Relaxed surfaces of PtAg2 (Immm)

Miller indices refer to the conventional cell with roughly a = 2.8 Å, b = 8.6 Å, c = 4.0 Å. A slab's termination, or an adsorbate's site, needn't be the most stable one. Unless it was free, the lattice is the bulk crystal's, which may come from another functional.

A (101) slab (14 Ag and 7 Pt atoms), relaxed in r2SCAN+rVV10:
21
Lattice="4.9172 0 0 -2.4198 4.2806 0 0 0 28.2489" pbc="T T F"
Ag 2.488 1.461 7.118
Ag 0.048 2.885 7.118
Pt 0.045 0.077 7.296
Pt 0.798 1.368 9.512
Ag 3.256 2.771 9.498
Ag 0.81 4.198 9.498
Ag 4.038 1.277 11.814
Pt 1.581 2.71 11.803
Ag -0.875 4.144 11.814
Ag 2.348 1.237 14.124
Ag -0.078 2.652 14.124
Pt 2.383 4.085 14.124
Pt 0.688 1.179 16.446
Ag 3.148 2.612 16.435
Ag 0.725 4.026 16.435
Pt 1.471 2.521 18.737
Ag 3.931 1.118 18.751
Ag -0.961 3.972 18.751
Pt 2.224 3.813 20.953
Ag 2.221 1.005 21.131
Ag -0.218 2.428 21.131

A (010) slab (8 Ag and 4 Pt atoms), relaxed in r2SCAN+rVV10:
12
Lattice="2.7952 0 0 0 4.0924 0 0 0 29.9487" pbc="T T F"
Ag 0 0 7.262
Pt 1.398 2.046 8.573
Ag 0 0 10.018
Ag 1.398 2.046 11.446
Pt 0 0 12.849
Ag 1.398 2.046 14.255
Ag 0 0 15.694
Pt 1.398 2.046 17.1
Ag 0 0 18.503
Ag 1.398 2.046 19.93
Pt 0 0 21.376
Ag 1.398 2.046 22.687

A (031) slab (14 Ag and 7 Pt atoms), relaxed in r2SCAN+rVV10:
21
Lattice="2.7952 0 0 1.3976 7.4647 0 0 0 28.3909" pbc="T T F"
Ag 2.795 1.648 7.189
Ag 2.795 6.532 7.2
Pt 1.398 4.076 7.274
Pt 2.795 0.004 9.497
Ag 1.398 2.482 9.569
Ag 2.795 4.986 9.556
Ag 1.398 0.875 11.84
Pt 2.795 3.362 11.889
Ag 1.398 5.852 11.877
Ag 2.795 1.739 14.198
Ag 1.398 4.258 14.193
Pt 2.795 6.731 14.195
Ag 2.795 0.145 16.514
Pt 1.398 2.635 16.502
Ag 2.795 5.122 16.551
Ag 1.398 1.011 18.835
Ag 2.795 3.515 18.821
Pt 1.398 5.993 18.894
Pt 2.795 1.92 21.117
Ag 1.398 4.349 21.202
Ag 2.795 6.929 21.191

A (051) slab (20 Ag and 10 Pt atoms), relaxed in r2SCAN+rVV10:
30
Lattice="2.7952 0 0 1.3976 11.0776 0 0 0 29.545" pbc="T T F"
Ag 2.795 2.103 7.309
Pt 2.795 10.796 7.812
Ag 1.398 8.418 8.202
Ag 2.795 5.933 8.707
Pt 1.398 3.56 9.248
Ag 2.795 1.113 9.869
Ag 2.795 9.728 10.373
Pt 1.398 7.287 10.8
Ag 2.795 4.872 11.34
Ag 1.398 2.453 11.932
Pt 2.795 0.005 12.451
Ag 2.795 8.628 12.914
Ag 1.398 6.201 13.456
Pt 2.795 3.794 14.002
Ag 1.398 1.366 14.514
Ag 1.398 9.973 15.031
Pt 2.795 7.545 15.543
Ag 1.398 5.138 16.089
Ag 2.795 2.711 16.631
Pt 1.398 0.256 17.094
Ag 1.398 8.886 17.613
Ag 2.795 6.467 18.205
Pt 1.398 4.052 18.745
Ag 2.795 1.611 19.172
Ag 2.795 10.226 19.676
Pt 1.398 7.779 20.297
Ag 2.795 5.406 20.838
Ag 1.398 2.921 21.343
Pt 2.795 0.543 21.733
Ag 2.795 9.236 22.236
